Relaxed structures from a DFT study of the aqueous cleavage of the Hf-O bond of HfF3-OSi(OH)3 (a cluster model of a silicate of Hf) by HF2⁻; 3 further explicit waters

They can include metastable forms and fragments. Learned potentials proposed many of the starting structures.

The reactants' complex (5 F, 10 H, 1 Hf, 7 O and 1 Si atoms, charge -1, singlet), relaxed in B3LYP-D4 in a continuum of water:
24
pbc="F F F"
O -2.565 0.311 0.472
Si -1.518 -0.651 1.281
O -0.737 0.173 2.487
O -2.412 -1.795 2.053
O -0.373 -1.246 0.331
Hf 0.975 -1.773 -1.079
F 1.884 -3.212 -0.055
F 2.362 -1.725 -2.533
F -0.199 -3.051 -2.051
F -1.305 1.787 -1.306
F 0.106 3.281 -0.217
O 0.114 -0.087 -2.288
O 2.324 -0.271 -0.119
O 1.431 1.571 1.473
H -2.163 0.904 -0.212
H -1.273 0.655 3.135
H -3.052 -2.303 1.534
H -0.53 2.628 -0.709
H -0.449 0.658 -1.915
H 0.586 0.259 -3.061
H 1.99 0.464 0.502
H 3.122 0.054 -0.562
H 1.001 2.248 0.907
H 0.682 1.123 1.93

The products' complex (5 F, 10 H, 1 Hf, 7 O and 1 Si atoms, charge -1, singlet), relaxed in B3LYP-D4 in a continuum of water:
24
pbc="F F F"
O 0.553 0.106 2.38
Si -1.02 0.302 1.988
O -1.664 1.01 3.316
O -1.834 -1.073 1.699
O -1.146 1.236 0.636
Hf 1.644 -0.407 -1.888
F 1.25 -0.44 -3.847
F 3.565 -0.79 -2.179
F 1.058 -2.335 -1.679
F 1.878 -0.348 0.135
F 1.801 1.611 -1.87
O -0.562 0.049 -1.657
O 0.661 3.103 0.102
O -1.279 -2.751 -0.321
H 1.147 -0.073 1.613
H -2.625 1.121 3.362
H -1.59 -1.667 0.939
H -1.321 -3.675 -0.031
H -1.204 -0.654 -1.845
H -0.858 0.49 -0.809
H 1.148 2.624 -0.604
H -0.498 1.992 0.524
H 1.309 3.23 0.813
H -0.413 -2.66 -0.776

An intermediate (5 F, 10 H, 1 Hf, 7 O and 1 Si atoms, charge -1, singlet), relaxed in B3LYP-D4 in a continuum of water:
24
pbc="F F F"
O -1.659 1.137 -1.499
Si -1.392 1.457 0.081
O -2.24 0.404 1.055
O -2.005 2.975 0.243
O 0.133 1.301 0.53
Hf 2.088 0.868 0.92
F 3.987 0.182 0.904
F 2.717 2.566 0.047
F 2.175 1.671 2.741
F 1.53 -0.938 1.735
F -0.991 -3.015 -0.629
O 2.057 -0.139 -1.107
O -0.896 -1.92 1.471
O -0.178 -1.037 -2.22
H -1.18 0.351 -1.858
H -3.196 0.325 0.921
H -1.999 3.375 1.125
H -0.946 -2.528 0.326
H 2.792 -0.712 -1.373
H 1.228 -0.49 -1.546
H 0.03 -1.591 1.607
H -1.448 -1.1 1.388
H -0.496 -1.826 -1.716
H -0.111 -1.314 -3.147

An intermediate (5 F, 10 H, 1 Hf, 7 O and 1 Si atoms, charge -1, singlet), relaxed in B3LYP-D4 in a continuum of water:
24
pbc="F F F"
O 2.037 0.822 1.012
Si 1.474 1.212 -0.476
O 1.748 -0.031 -1.556
O 2.405 2.445 -1.034
O -0.096 1.475 -0.503
Hf -2.151 1.44 -0.33
F -2.382 2.343 -2.118
F -2.188 3.198 0.643
F -4.162 1.263 -0.154
F -2.172 -0.416 -1.284
F -1.976 0.429 1.459
O 0.201 -2.974 0.674
O -0.124 -1.849 -1.563
O 0.22 -0.782 2.263
H 1.443 0.244 1.553
H 2.651 -0.367 -1.661
H 2.495 3.237 -0.483
H -0.634 -0.328 2.046
H 0.014 -2.346 -0.653
H 1.061 -3.419 0.724
H 0.633 -1.18 -1.632
H -0.975 -1.301 -1.477
H 0.233 -0.89 3.226
H 0.247 -2.224 1.325

An intermediate (5 F, 10 H, 1 Hf, 7 O and 1 Si atoms, charge -1, singlet), relaxed in B3LYP-D4 in a continuum of water:
24
pbc="F F F"
O -0.61 2.06 0.907
Si -0.181 1.875 -0.647
O 1.23 2.57 -1.066
O -1.408 2.556 -1.479
O -0.019 0.247 -0.974
Hf 1.697 -1.226 -1.335
F 3.248 -2.425 -1.581
F 1.805 -1.342 0.7
F 2.823 0.466 -1.231
F 0.275 -2.645 -1.306
F 1.417 -0.937 -3.293
O -2.021 -1.235 -0.474
O 0.34 0.06 2.443
O -2.155 -1.098 2.225
H -0.242 1.4 1.551
H 1.995 1.956 -1.146
H -1.292 2.715 -2.428
H -2.125 -1.224 0.516
H -1.282 -0.678 2.413
H -0.873 -0.313 -0.774
H 0.816 0.21 3.274
H 0.942 -0.471 1.869
H -2.814 -0.448 2.515
H -1.566 -2.073 -0.676

An intermediate (5 F, 10 H, 1 Hf, 7 O and 1 Si atoms, charge -1, singlet), relaxed in B3LYP-D4 in a continuum of water:
24
pbc="F F F"
O 1.376 -1.849 -2.08
Si 0.801 -1.822 -0.555
O 1.882 -1.45 0.587
O 0.253 -3.305 -0.153
O -0.427 -0.682 -0.536
Hf -1.018 1.142 -1.74
F -2.319 0.155 -2.86
F 0.494 0.512 -2.935
F -1.236 2.886 -2.63
F -2.399 1.429 -0.316
F 1.89 1.006 1.251
O 0.489 2.106 -0.445
O 0.165 0.635 3.19
O -1.715 -0.488 1.632
H 1.212 -1.033 -2.601
H 1.948 -0.482 0.859
H -0.279 -3.794 -0.799
H -2.284 0.249 1.349
H 0.672 3.057 -0.457
H 1.087 1.659 0.271
H 0.87 0.789 2.505
H -0.952 -0.652 0.369
H 0.556 0.013 3.823
H -1.063 -0.083 2.271
